Relaxed point defects in CsDyS2 (P63/mmc)

Each is one defect in a periodic cell, named by the atoms that it adds and removes. Nearby atoms may have rearranged, and its site needn't be the most stable one. Unless it was free, the lattice is the bulk crystal's, which may come from another functional.

S in place of one Dy atom (Cs14Dy13S29, charge -1), relaxed in r2SCAN+rVV10:
56
Lattice="8.1013 7.0159 0 -2.0253 10.5239 0 0 0 16.0058" pbc="T T T"
Dy 2.043 3.481 0.023
Dy 6.102 10.433 0.023
Dy -0.076 6.905 0.121
Dy 4.033 7.108 0.113
Dy 1.987 10.612 0.104
Dy 4.123 13.969 0.145
S 0.024 4.607 1.523
S 4.086 4.732 1.456
S 1.966 8.197 1.468
S 4.043 11.644 1.491
S 5.909 8.274 1.555
S 0.165 11.804 1.551
S 6.085 14.946 1.614
Cs 0.011 2.253 3.918
Cs 6.126 5.886 3.916
Cs -0.052 9.39 3.924
Cs 2.036 5.843 4.002
Cs 3.955 9.385 4.032
Cs 2.108 12.939 4.018
Cs 6.084 12.71 4.052
S 6.077 8.2 6.546
S 6.071 15.203 6.545
S 0.024 4.659 6.564
S 4.058 4.703 6.561
S 2.007 8.194 6.566
S 0.017 11.701 6.557
S 4.046 11.692 6.595
Dy 0 0.014 7.998
Dy 2.037 3.509 8.022
Dy -0.01 7.015 7.998
Dy 4.057 7.037 8.008
Dy 2.02 10.535 8.033
Dy 6.085 10.517 8.024
Dy 4.045 14.046 8.014
S 0.009 2.349 9.494
S 2.036 5.868 9.467
S 6.072 5.865 9.48
S -0.013 9.355 9.479
S 4.053 9.359 9.496
S 2.025 12.873 9.508
S 6.062 12.863 9.458
Cs 6.05 15.155 11.94
Cs 4.029 4.683 12.029
Cs 0.001 4.837 12.006
Cs 2.027 8.203 12.015
Cs 6.118 8.204 12.069
Cs -0.038 11.694 12.073
Cs 4.069 11.694 12.054
S 0.025 2.681 14.426
S 6.227 5.76 14.524
S -0.172 9.229 14.529
S 3.997 9.362 14.542
S 2.059 12.862 14.542
S 2.061 5.908 14.576
S 6.041 12.862 14.569
S 6.067 17.355 14.695

S in place of one Dy atom (Cs14Dy13S29, charge -3), relaxed in r2SCAN+rVV10:
56
Lattice="8.1013 7.0159 0 -2.0253 10.5239 0 0 0 16.0058" pbc="T T T"
Dy 0.05 7.099 0.046
Dy 4.22 7.064 0.01
Dy 6.163 10.524 0.049
Dy 2.018 10.563 0.024
Dy 4.18 14.172 0.028
S 4.098 11.778 1.423
S 0.097 4.67 1.513
S 4.131 4.753 1.462
S 2.1 8.198 1.497
S 0.251 11.816 1.589
S 5.883 8.466 1.717
S 6.186 14.903 1.721
Cs 0.09 2.296 3.874
Cs 2.074 5.871 3.922
Cs 6.179 5.942 3.85
Cs 0.002 9.39 3.87
Cs 2.195 12.983 3.935
Cs 3.897 9.498 3.985
Cs 6.119 12.644 3.98
S 4.081 4.7 6.548
S 6.071 15.21 6.548
S 0.019 4.661 6.553
S 2.026 8.19 6.552
S 6.093 8.21 6.561
S 0.024 11.678 6.551
S 4.067 11.698 6.603
Dy 0.007 0.007 8.028
Dy 2.035 3.499 7.976
Dy -0.006 7.026 7.993
Dy 4.066 7.03 8.007
Dy 2.038 10.509 8.029
Dy 6.095 10.531 8.042
Dy 4.057 14.043 8.026
S 2.01 5.86 9.413
S 0.033 2.358 9.498
S 6.06 5.85 9.501
S 0.006 9.342 9.486
S 4.084 9.357 9.498
S 2.018 12.83 9.454
S 6.077 12.896 9.484
Cs 3.643 4.441 11.899
Cs -0.04 4.886 12.089
Cs 2.227 8.102 12.106
Cs 4.072 11.742 12.121
Cs 6.2 8.188 12.175
Cs -0.031 11.6 12.216
Cs 6.109 15.317 12.186
S 5.454 5.5 14.012
S 0.055 2.657 14.423
S 0.294 9.238 14.456
S 4.177 9.387 14.536
S 2.048 12.832 14.539
S 6.102 12.963 14.545
S 2.046 5.877 14.609
S 6.839 6.317 15.296
Dy 2.036 3.478 16.003

S in place of one Dy atom (Cs14Dy13S29, charge -5), relaxed in r2SCAN+rVV10:
56
Lattice="8.1013 7.0159 0 -2.0253 10.5239 0 0 0 16.0058" pbc="T T T"
Dy 2.011 3.544 0.01
Dy 6.154 10.527 0.046
Dy 4.245 14.389 0.003
S 4.091 11.747 1.4
S 0.052 4.652 1.532
S 4.084 4.839 1.469
S 1.929 8.297 1.458
S 5.822 8.351 1.612
S 0.29 11.873 1.595
S 6.033 14.621 2.168
Cs 0.075 2.201 3.77
Cs 1.969 5.919 3.843
Cs -0.068 9.423 3.848
Cs 2.302 13.048 3.843
Cs 6.094 5.964 3.857
Cs 3.816 9.44 3.88
Cs 6.088 12.267 4.038
S 4.066 4.701 6.544
S 2.001 8.19 6.544
S 0.013 11.678 6.54
S 0.036 4.659 6.568
S 6.083 8.212 6.551
S 4.022 11.685 6.61
S 6.058 15.193 6.559
Dy 2.032 3.493 7.978
Dy -0.02 7.021 8.006
Dy 4.049 7.03 7.991
Dy -2.022 10.518 8.026
Dy 2.013 10.507 8.029
Dy 6.086 10.534 8.024
Dy 4.048 14.037 8.029
S 2.007 5.843 9.392
S 2.011 12.837 9.446
S 0.019 2.356 9.467
S 6.041 5.862 9.473
S -0.002 9.335 9.488
S 4.081 9.368 9.455
S 6.058 12.882 9.483
Cs 3.617 4.423 12.021
Cs -0.062 4.937 12.147
Cs 2.533 7.9 12.082
Cs 6.234 8.286 12.202
Cs -0.055 11.658 12.203
Cs 3.984 11.722 12.156
Cs 6.045 15.406 12.36
S 5.343 5.864 14.063
S 0.709 9.29 14.111
S 0.074 2.631 14.434
S 4.202 9.458 14.531
S 6.014 12.847 14.536
S 2.053 12.959 14.554
S 1.849 5.929 14.667
S 6.041 16.208 15.536
Dy 4.007 7.102 15.938
Dy -0.234 7.385 15.999
Dy 2.053 10.642 15.955

S in place of one Dy atom (Cs14Dy13S29, charge -2, atomic moments summing to 0.6 μB), loosely relaxed in r2SCAN+rVV10:
56
Lattice="8.1013 7.0159 0 -2.0253 10.5239 0 0 0 16.0058" pbc="T T T"
Dy 1.975 10.537 0.003
Dy 4.121 7.038 0.074
Dy 4.082 14.065 0.086
S 4.079 11.717 1.444
S 0.054 4.683 1.479
S 4.04 4.702 1.49
S 2.046 8.181 1.493
S 0.194 11.772 1.557
S 6.155 14.935 1.644
S 5.885 8.423 1.666
Cs 0.076 2.306 3.888
Cs 6.135 5.904 3.901
Cs -0.01 9.399 3.9
Cs 2.038 5.86 3.958
Cs 3.921 9.459 4.016
Cs 6.104 12.706 4.002
Cs 2.141 12.936 3.968
S 0.036 4.68 6.543
S 4.086 4.708 6.536
S 2.031 8.198 6.55
S 6.105 8.215 6.54
S 0.034 11.701 6.536
S 6.085 15.213 6.53
S 4.07 11.712 6.589
Dy 2.054 3.514 7.985
Dy 0.006 7.035 7.993
Dy 4.077 7.038 7.992
Dy -1.996 10.538 8.004
Dy 2.037 10.531 8.02
Dy 6.111 10.547 8.017
Dy 4.068 14.059 8.014
S 2.037 5.865 9.424
S 0.039 2.364 9.471
S 6.086 5.873 9.49
S 0.025 9.356 9.48
S 4.089 9.374 9.463
S 2.036 12.858 9.468
S 6.084 12.897 9.476
Cs 3.878 4.569 11.935
Cs 0.013 4.849 12.053
Cs 2.193 8.132 12.054
Cs 6.169 8.263 12.052
Cs 4.072 11.705 12.078
Cs 6.159 15.263 12.064
Cs -0.025 11.657 12.153
S 5.76 5.686 14.175
S 0.008 2.58 14.424
S 0.222 9.245 14.434
S 4.139 9.349 14.547
S 2.061 12.853 14.53
S 6.05 12.956 14.538
S 2.086 5.848 14.583
S 6.888 6.278 15.795
Dy 1.997 3.434 16.002
Dy 0.05 7.067 15.972
Dy 6.141 10.532 15.99

Cs in place of one S atom (Cs15Dy14S27, charge +1), relaxed in r2SCAN+rVV10:
56
Lattice="8.1013 7.0159 0 -2.0253 10.5239 0 0 0 16.0058" pbc="T T T"
Dy 2.039 3.51 0.009
Dy 0.011 7.01 0.035
Dy 4.055 7.017 0.029
Dy -2.021 10.505 0.004
Dy 2.022 10.512 0.019
Dy 6.067 10.521 0.007
Dy 4.047 14.026 0.035
S 0.013 4.652 1.455
S 4.052 4.688 1.486
S 2.033 8.182 1.487
S 6.096 8.196 1.453
S -0.017 11.687 1.451
S 4.04 11.671 1.48
S 6.095 15.193 1.484
Cs 6.157 5.904 3.948
Cs 6.081 12.764 3.94
Cs 1.94 12.899 3.933
Cs -0.002 2.34 4.007
Cs 1.99 5.862 4.024
Cs 4.06 9.295 4.014
Cs 0.056 9.373 4.014
S 4.26 4.828 6.424
S 3.816 11.801 6.408
S 6.12 14.957 6.418
S 0.009 4.576 6.614
S 2.045 8.187 6.573
S -0.121 11.746 6.646
S 6.19 8.267 6.68
Dy 2.407 3.671 7.735
Dy 5.684 10.711 7.746
Dy 6.087 17.112 7.725
Dy 0.056 6.905 8.038
Dy 4.104 7.091 8.047
Dy 1.924 10.513 8.042
Dy 4.051 14.024 8.059
S 2.049 5.712 9.469
S 6.161 5.882 9.492
S -0.101 9.339 9.481
S 4.061 9.39 9.493
S 6.112 12.714 9.479
S 1.986 12.872 9.483
Cs -0.011 2.454 9.565
Cs 4.075 4.65 12.011
Cs 2.025 8.173 11.961
Cs 4.052 11.702 11.999
Cs 6.049 15.163 12.013
Cs 0.014 4.879 12.243
Cs 5.938 8.094 12.194
Cs 0.13 11.587 12.176
S 0.003 2.34 14.489
S 0.002 9.321 14.549
S 6.072 5.826 14.569
S 2.053 5.861 14.564
S 4.029 9.354 14.551
S 2.037 12.859 14.563
S 6.06 12.872 14.581

Cs in place of one S atom (Cs15Dy14S27, charge +3), relaxed in r2SCAN+rVV10:
56
Lattice="8.1013 7.0159 0 -2.0253 10.5239 0 0 0 16.0058" pbc="T T T"
Dy 2.037 3.507 0.006
Dy 0.01 7.005 0.033
Dy 4.051 7.017 0.033
Dy -2.022 10.506 0.007
Dy 2.021 10.512 0.035
Dy 6.067 10.52 0.005
Dy 4.053 14.025 0.043
S 0.014 4.648 1.446
S 6.093 8.197 1.448
S -0.02 11.688 1.449
S 4.045 4.687 1.48
S 2.03 8.176 1.488
S 4.044 11.668 1.48
S 6.1 15.191 1.48
Cs 0.003 2.334 3.92
Cs 1.988 5.862 3.939
Cs 6.147 5.885 3.865
Cs 4.051 9.303 3.941
Cs 0.043 9.368 3.937
Cs 6.085 12.768 3.866
Cs 1.955 12.892 3.868
S 4.294 4.837 6.444
S 3.793 11.81 6.444
S 6.106 14.902 6.441
S 2.03 8.179 6.616
S 0.018 4.532 6.669
S 6.196 8.259 6.668
S -0.12 11.747 6.655
Dy 2.395 3.717 7.678
Dy 5.71 10.727 7.681
Dy 6.085 17.109 7.668
Dy 0.073 6.9 8.043
Dy 4.117 7.121 8.045
Dy 1.896 10.518 8.044
Dy 4.052 14.024 8.095
S 2.078 5.73 9.455
S 6.193 5.911 9.452
S -0.123 9.365 9.452
S 4.117 9.447 9.45
S 6.081 12.727 9.452
S 1.908 12.919 9.457
Cs 0.006 2.317 9.634
Cs 2.024 8.177 12.047
Cs 4.08 4.657 12.089
Cs 4.052 11.715 12.09
Cs 6.054 15.181 12.091
Cs 0.009 4.856 12.282
Cs 5.905 8.087 12.288
Cs 0.168 11.586 12.288
S -0.001 2.33 14.481
S 6.07 5.819 14.581
S 2.052 5.86 14.56
S 0.005 9.315 14.563
S 4.017 9.36 14.562
S 2.047 12.862 14.581
S 6.062 12.871 14.58

Cs in place of one S atom (Cs15Dy14S27, charge +2, atomic moments summing to 0.5 μB), relaxed in r2SCAN+rVV10:
56
Lattice="8.1013 7.0159 0 -2.0253 10.5239 0 0 0 16.0058" pbc="T T T"
Dy 2.038 3.508 0.009
Dy 0.009 7.007 0.035
Dy 4.054 7.018 0.032
Dy -2.021 10.505 0.007
Dy 2.021 10.512 0.027
Dy 6.067 10.522 0.008
Dy 4.051 14.025 0.04
S 0.014 4.649 1.452
S 4.049 4.688 1.484
S 2.031 8.179 1.487
S 6.095 8.196 1.451
S -0.019 11.686 1.452
S 4.041 11.669 1.482
S 6.098 15.192 1.484
Cs 6.155 5.893 3.91
Cs 6.082 12.768 3.907
Cs 1.947 12.896 3.902
Cs 0 2.335 3.968
Cs 1.988 5.863 3.987
Cs 4.055 9.296 3.982
Cs 0.052 9.37 3.981
S 4.28 4.835 6.429
S 3.8 11.807 6.42
S 6.117 14.929 6.427
S 2.039 8.181 6.596
S 0.011 4.545 6.65
S 6.196 8.265 6.676
S -0.123 11.745 6.652
Dy 2.407 3.694 7.7
Dy 5.689 10.723 7.709
Dy 6.085 17.107 7.699
Dy 0.062 6.902 8.04
Dy 4.113 7.106 8.046
Dy 1.909 10.517 8.044
Dy 4.05 14.027 8.073
S 2.064 5.72 9.46
S 6.177 5.897 9.477
S -0.113 9.35 9.469
S 4.091 9.419 9.474
S 6.1 12.717 9.465
S 1.947 12.894 9.471
Cs -0.006 2.4 9.584
Cs 4.078 4.655 12.046
Cs 2.027 8.177 11.998
Cs 4.049 11.713 12.038
Cs 6.051 15.168 12.048
Cs 5.923 8.091 12.241
Cs 0.147 11.584 12.232
Cs 0.012 4.873 12.261
S 0.001 2.336 14.484
S 6.072 5.822 14.575
S 2.052 5.861 14.563
S 0.004 9.316 14.555
S 4.023 9.358 14.556
S 2.042 12.86 14.571
S 6.061 12.87 14.579

Cs in place of one Dy atom (Cs15Dy13S28, charge -2), relaxed in r2SCAN+rVV10:
56
Lattice="8.1013 7.0159 0 -2.0253 10.5239 0 0 0 16.0058" pbc="T T T"
Dy 2.041 10.51 -0.001
Dy 6.079 10.543 -0.001
Dy 4.031 14.026 0.001
S 4.054 11.694 1.436
S 0.044 4.628 1.487
S 4.076 4.743 1.486
S 1.957 8.17 1.488
S 5.746 8.399 1.644
S 0.354 11.873 1.641
S 6.051 14.81 1.642
Cs 0.029 2.287 3.911
Cs 6.105 5.9 3.916
Cs -0.058 9.355 3.914
Cs 2.028 5.845 3.956
Cs 3.851 9.457 4.011
Cs 6.088 12.644 4.014
Cs 2.213 12.984 4.011
S 0.018 4.658 6.543
S 4.062 4.699 6.544
S 2.003 8.182 6.547
S 6.081 8.205 6.531
S 0.014 11.682 6.528
S 6.06 15.196 6.529
S 4.053 11.694 6.602
Dy 0 0 8.001
Dy 2.032 3.496 7.986
Dy -0.016 7.016 7.986
Dy 4.059 7.028 7.986
Dy 2.016 10.514 8.016
Dy 6.092 10.526 8.016
Dy 4.043 14.046 8.017
S 2.022 5.849 9.4
S 0.015 2.345 9.473
S 6.06 5.861 9.474
S -0.005 9.336 9.472
S 4.073 9.359 9.456
S 2.013 12.842 9.458
S 6.057 12.884 9.459
Cs 3.863 4.557 11.992
Cs -0.013 4.897 11.989
Cs 2.223 8.085 11.991
Cs 4.047 11.697 12.046
Cs 6.134 8.186 12.088
Cs -0.03 11.642 12.086
Cs 6.045 15.254 12.092
S 0.023 2.73 14.36
S 5.721 5.669 14.36
S 0.329 9.144 14.358
S 4.118 9.37 14.514
S 1.998 12.798 14.517
S 6.03 12.914 14.515
S 2.022 5.85 14.568
Dy 2.043 3.516 16.001
Dy -0.005 6.998 16.002
Dy 4.036 7.031 16.004
Cs 8.1 7.016 16.004

Cs in place of one Dy atom (Cs15Dy13S28, charge -1, atomic moments summing to 0.6 μB), relaxed in r2SCAN+rVV10:
56
Lattice="8.1013 7.0159 0 -2.0253 10.5239 0 0 0 16.0058" pbc="T T T"
Dy 2.069 3.532 0.024
Dy 4.027 7.035 0.008
Dy 6.057 10.556 0.022
S 4.042 11.709 1.449
S 0.032 4.641 1.484
S 4.087 4.737 1.484
S 1.963 8.174 1.477
S 5.759 8.389 1.628
S 0.337 11.864 1.624
S 6.055 14.83 1.595
Cs 0.022 2.298 3.941
Cs 6.098 5.894 3.948
Cs -0.045 9.356 3.945
Cs 2.031 5.846 3.973
Cs 3.882 9.445 4.034
Cs 6.083 12.692 4.043
Cs 2.176 12.965 4.04
S 0.016 4.66 6.537
S 4.062 4.699 6.541
S 2.004 8.182 6.54
S 6.082 8.203 6.525
S 0.012 11.681 6.523
S 6.061 15.198 6.524
S 4.053 11.695 6.594
Dy 0 0.001 8.001
Dy 2.031 3.495 7.985
Dy -0.015 7.018 7.988
Dy 4.059 7.028 7.987
Dy 2.016 10.513 8.015
Dy 6.09 10.524 8.015
Dy 4.044 14.047 8.017
S 2.022 5.847 9.408
S 0.014 2.343 9.478
S 6.063 5.861 9.479
S -0.007 9.339 9.478
S 4.071 9.36 9.463
S 2.013 12.842 9.462
S 6.059 12.882 9.465
Cs 3.898 4.576 11.963
Cs -0.008 4.85 11.959
Cs 2.194 8.096 11.969
Cs 4.044 11.696 12.03
Cs 6.12 8.186 12.057
Cs -0.023 11.648 12.055
Cs 6.053 15.244 12.061
S 0.02 2.712 14.407
S 5.738 5.678 14.379
S 0.316 9.153 14.375
S 4.111 9.368 14.526
S 1.988 12.804 14.518
S 6.043 12.901 14.518
S 2.033 5.833 14.554
Cs -0.001 0.001 16.004
Dy 0.017 6.986 15.98
Dy 2.048 10.506 15.995
Dy 4.006 14.01 15.978

Dy in place of one S atom (Cs14Dy15S27, charge +1, atomic moments summing to 1.6 μB), relaxed in r2SCAN+rVV10:
56
Lattice="8.1013 7.0159 0 -2.0253 10.5239 0 0 0 16.0058" pbc="T T T"
Dy 2.031 3.497 0.022
Dy 4.079 7.029 0.022
Dy 6.066 10.519 0.026
Dy 4.026 14.04 0.034
Dy 0.003 7.031 0.056
S -0.009 11.672 1.444
S 0.002 4.667 1.483
S 4.043 4.693 1.49
S 2.034 8.183 1.474
S 6.104 8.19 1.464
S 4.046 11.682 1.486
S 6.088 15.204 1.471
Cs 6.16 5.845 3.918
Cs 4.021 9.302 3.942
Cs 1.984 12.856 3.884
Cs -0.005 2.316 3.98
Cs 1.998 5.819 3.994
Cs 0.022 9.325 3.96
Cs 6.095 12.842 3.986
S 4.259 4.736 6.384
S 3.86 11.753 6.389
S 2.025 8.118 6.514
S 6.046 8.074 6.484
S -0.006 11.58 6.477
S 6.121 15.181 6.524
S 0.007 4.464 6.784
Dy 2.424 3.412 7.659
Dy 5.697 10.423 7.675
Dy 4.035 6.931 7.984
Dy 0.02 7.044 7.985
Dy 1.959 10.447 7.993
Dy 4.137 14.001 7.987
Dy 6.054 17.491 7.964
S 2.01 5.689 9.42
S 4.013 9.292 9.42
S 6.11 12.713 9.403
S 2.073 12.811 9.422
S 6.084 5.817 9.456
S -0.031 9.316 9.483
Dy 0.013 3.817 9.571
Cs 4.035 4.624 12.003
Cs 6.033 8.13 12.033
Cs 2.057 8.158 12.008
Cs 0.053 11.645 12.045
Cs 4.074 11.651 12.003
Cs 6.03 15.184 12.011
Cs -0.003 4.94 12.481
S -0.002 2.355 14.533
S 6.068 5.832 14.549
S 0.003 9.321 14.531
S 4.053 9.356 14.543
S 2.073 5.87 14.609
S 2.028 12.863 14.553
S 6.027 12.886 14.614
Dy -2.022 10.517 15.981
Dy 2.032 10.517 15.996

Dy in place of one S atom (Cs14Dy15S27, charge +3, atomic moments summing to 1.3 μB), loosely relaxed in r2SCAN+rVV10:
56
Lattice="8.1013 7.0159 0 -2.0253 10.5239 0 0 0 16.0058" pbc="T T T"
Dy 2.041 3.497 0.014
Dy 6.093 10.524 0.024
Dy 4.078 14.031 0.009
Dy 0.027 7.015 0.058
S 4.109 4.71 1.424
S 2.065 8.226 1.45
S 6.082 8.191 1.444
S -0.007 11.672 1.449
S 0.043 4.667 1.508
S 4.049 11.7 1.477
S 6.116 15.192 1.486
Cs 6.258 5.932 3.835
Cs 2.24 6.005 3.833
Cs 1.875 13.009 3.775
Cs -0.012 2.303 3.893
Cs 0.1 9.411 3.947
Cs 4.101 9.379 3.905
Cs 6.092 12.807 3.934
S 0.493 4.704 6.295
S 4.529 4.976 6.433
S 3.486 11.911 6.377
S 6.211 15.101 6.514
S 2.176 8.281 6.645
S -0.361 11.84 6.876
S 6.195 8.443 6.989
Dy 2.771 3.615 7.652
Dy 0.175 6.926 7.87
Dy 4.898 10.5 7.95
Dy 4.229 14.016 7.99
Dy 5.998 17.202 8.102
Dy 4.053 6.98 8.194
Dy 1.629 10.491 8.162
Dy -0.196 3.252 8.298
S 6.27 12.402 9.175
S 1.979 5.501 9.384
S -0.137 9.114 9.548
S 2.235 12.825 9.473
S 6.047 5.718 9.581
S 3.641 9.211 9.737
Cs 4.012 4.633 12.129
Cs 6.079 8.173 12.116
Cs 0.019 11.657 12.085
Cs 0.017 4.638 12.198
Cs 1.878 8.033 12.21
Cs 4.101 11.696 12.152
Cs 6.036 15.091 12.153
S 6.088 5.84 14.532
S 4.06 9.361 14.527
S 2.041 12.86 14.55
S 0.014 2.332 14.55
S 2.022 5.816 14.592
S -0.013 9.344 14.557
S 6.12 12.851 14.589
Dy 4.07 7.03 15.977
Dy -2.016 10.51 15.995
Dy 2.037 10.528 15.991

Dy in place of one S atom (Cs14Dy15S27, charge +5), relaxed in r2SCAN+rVV10:
56
Lattice="8.1013 7.0159 0 -2.0253 10.5239 0 0 0 16.0058" pbc="T T T"
Dy 4.036 7.027 0.028
Dy 8.088 7.022 0.02
Dy 1.995 10.515 0.01
S 0.01 4.673 1.435
S 4 11.678 1.432
S 4.039 4.692 1.471
S 2.008 8.176 1.486
S 6.072 8.218 1.481
S -0.025 11.694 1.465
S 6.082 15.176 1.454
Cs 6.126 5.854 3.741
Cs 6.013 12.691 3.686
Cs 0.024 2.404 3.825
Cs 0.03 9.327 3.799
Cs 1.951 12.912 3.813
Cs 1.979 5.862 3.893
Cs 4.009 9.345 3.887
S 6.269 14.346 6.438
S 4.409 4.926 6.499
S 3.634 11.903 6.529
S 1.943 8.177 6.7
S 6.306 8.397 6.652
S -0.221 11.807 6.788
Dy 6.199 16.688 7.176
S 0.049 4.121 7.685
Dy 2.621 3.784 7.919
Dy 5.529 10.89 7.852
Dy 4.139 7.208 7.996
Dy 1.878 10.508 8.102
Dy 4.074 14.071 8.198
Dy 0.138 6.865 8.324
Dy -0.121 1.653 8.615
S 6.491 6.22 9.232
S -0.301 9.436 9.309
S 2.357 5.909 9.535
S 4.085 9.481 9.472
S 1.987 12.901 9.574
S 5.964 12.88 9.61
Cs 0.032 4.687 12.185
Cs 4.135 4.698 12.198
Cs 1.996 8.23 12.163
Cs 4.023 11.696 12.201
Cs 6.042 15.243 12.173
Cs 6.009 8.189 12.269
Cs 0.003 11.679 12.257
S -0.017 2.34 14.538
S 2.033 5.857 14.539
S 6.073 12.866 14.545
S 6.065 5.866 14.588
S 4.023 9.346 14.566
S -0.025 9.358 14.558
S 2 12.861 14.563
Dy 2.02 3.517 16.003
Dy -0.001 7.01 15.992
Dy 6.057 10.526 15.996
Dy 4.038 14.028 16.001

Dy in place of one S atom (Cs14Dy15S27, charge -1, atomic moments summing to 1.4 μB), loosely relaxed in r2SCAN+rVV10:
56
Lattice="8.1013 7.0159 0 -2.0253 10.5239 0 0 0 16.0058" pbc="T T T"
Dy 2.028 3.498 0.025
Dy 4.083 7.03 0.026
Dy 6.074 10.523 0.027
Dy 4.028 14.044 0.039
Dy 0.004 7.041 0.052
S 0.006 4.679 1.482
S 4.045 4.693 1.496
S 2.038 8.19 1.47
S 6.106 8.19 1.473
S 0.003 11.673 1.454
S 4.048 11.683 1.487
S 6.089 15.209 1.473
Cs 1.996 12.849 3.925
Cs -0.006 2.326 4.032
Cs 1.993 5.813 4.044
Cs 6.159 5.834 3.962
Cs 0.02 9.302 3.999
Cs 4.012 9.302 3.982
Cs 6.11 12.835 4.043
S 4.216 4.7 6.361
S 0.03 11.573 6.437
S 3.909 11.729 6.37
S 2.019 8.122 6.485
S 6.018 8.073 6.455
S 6.113 15.192 6.507
S 0.002 4.503 6.739
Dy 2.366 3.398 7.697
Dy 5.744 10.406 7.719
Dy 4.012 6.903 7.966
Dy 0.002 7.009 7.988
Dy 8.076 7.012 7.955
Dy 1.973 10.436 7.979
Dy 4.14 13.99 7.97
S 2.015 5.686 9.421
S 4.011 9.26 9.432
S 6.091 12.709 9.413
S 2.074 12.792 9.426
S 6.072 5.8 9.457
S -0.023 9.303 9.483
Dy 0.012 3.804 9.681
Cs 4.023 4.62 11.952
Cs 2.058 8.156 11.963
Cs 6.061 8.152 11.964
Cs 4.085 11.636 11.954
Cs 0.025 11.668 11.97
Cs 6.022 15.192 11.959
Cs -0.003 5.031 12.448
S 0.002 9.329 14.527
S 4.059 9.357 14.549
S -0.001 2.365 14.551
S 6.077 5.839 14.553
S 2.085 5.873 14.627
S 2.029 12.868 14.555
S 6.016 12.893 14.629
Dy -2.015 10.53 15.984
Dy 2.033 10.521 15.99

Dy in place of one S atom (Cs14Dy15S27, charge -3), loosely relaxed in r2SCAN+rVV10:
56
Lattice="8.1013 7.0159 0 -2.0253 10.5239 0 0 0 16.0058" pbc="T T T"
Dy 2.007 3.505 0.012
Dy 4.056 7.029 0.027
Dy 2.017 10.513 0
Dy 6.052 10.524 0.037
Dy -0.017 7.026 0.068
Dy 3.986 14.056 0.074
S -0.014 4.678 1.495
S 4.018 4.701 1.525
S 2.023 8.2 1.49
S 6.079 8.201 1.494
S -0.007 11.682 1.467
S 4.008 11.679 1.509
S 6.071 15.236 1.496
Cs 0.006 2.282 3.985
Cs 2.057 5.833 4.015
Cs 6.126 5.828 3.993
Cs 0.018 9.277 4.008
Cs 4.047 9.297 4.007
Cs 1.997 12.838 3.987
Cs 6.037 12.851 4.006
S 0.006 4.634 6.376
S 4.197 4.643 6.434
S 0.017 11.548 6.444
S 4.003 11.653 6.446
S 2.057 8.122 6.509
S 6.074 8.064 6.469
S 6.108 15.172 6.536
Dy 2.166 3.437 7.695
Dy 5.977 10.392 7.8
Dy 0.031 6.905 7.953
Dy 4.041 6.887 8.003
Dy 2.01 10.448 7.998
Dy -2.008 10.466 7.978
Dy 4.12 13.923 7.997
S 2.013 5.642 9.407
S 4.055 9.282 9.435
S 2.013 12.805 9.431
S 6.102 5.749 9.474
S -0.008 9.236 9.477
S 6.244 12.596 9.455
Dy 0.233 3.578 10.025
Cs 2.056 8.073 11.944
Cs 4.023 4.602 11.982
Cs 6.073 8.131 11.963
Cs 0.016 11.605 12.029
Cs 4.081 11.671 11.951
Cs 6.018 15.226 12.012
Cs -0.178 5.167 12.516
S -0.032 2.361 14.539
S -0.012 9.318 14.539
S 4.045 9.348 14.526
S 6.052 5.835 14.56
S 2.082 5.86 14.619
S 2.004 12.85 14.555
S 5.942 12.918 14.688
Dy 8.082 7.033 15.989

Dy in place of one S atom (Cs14Dy15S27, charge +2, atomic moments summing to 1 μB), relaxed in r2SCAN+rVV10:
56
Lattice="8.1013 7.0159 0 -2.0253 10.5239 0 0 0 16.0058" pbc="T T T"
Dy 2.035 3.493 0.031
Dy 4.081 7.03 0.02
Dy 6.062 10.515 0.032
Dy 4.024 14.04 0.031
Dy 0.004 7.032 0.056
S -0.008 11.669 1.445
S 0.002 4.666 1.478
S 4.044 4.694 1.485
S 2.036 8.182 1.47
S 6.104 8.186 1.462
S 4.045 11.682 1.479
S 6.085 15.198 1.468
Cs -0.004 2.317 3.941
Cs 6.157 5.846 3.891
Cs 0.021 9.326 3.927
Cs 4.024 9.303 3.905
Cs 1.988 12.856 3.851
Cs 2 5.822 3.955
Cs 6.092 12.842 3.952
S 4.256 4.751 6.396
S 3.85 11.764 6.405
S 2.044 8.118 6.53
S 6.078 8.066 6.494
S -0.028 11.566 6.475
S 6.106 15.172 6.538
S 0.003 4.481 6.787
Dy 2.415 3.385 7.601
Dy 5.69 10.408 7.627
Dy 0.027 7.071 7.919
Dy 4.073 6.959 7.987
Dy 1.959 10.457 8.003
Dy 4.096 14.015 7.985
Dy 6.067 17.466 7.982
S 2.011 5.666 9.435
S 4.022 9.309 9.409
S 6.111 12.684 9.422
S 2.051 12.835 9.41
S 6.087 5.813 9.459
S -0.03 9.3 9.473
Dy 0.016 3.933 9.585
Cs 2.055 8.154 12.038
Cs 6.043 15.172 12.05
Cs 4.055 4.631 12.057
Cs 6.046 8.141 12.064
Cs 0.039 11.643 12.07
Cs 4.046 11.659 12.05
Cs -0.003 4.872 12.552
S 0 2.341 14.544
S 6.071 5.834 14.547
S 0.004 9.321 14.53
S 4.055 9.354 14.542
S 2.071 5.867 14.61
S 2.023 12.862 14.554
S 6.029 12.883 14.615
Dy -2.02 10.508 15.987
Dy 2.03 10.515 15.994
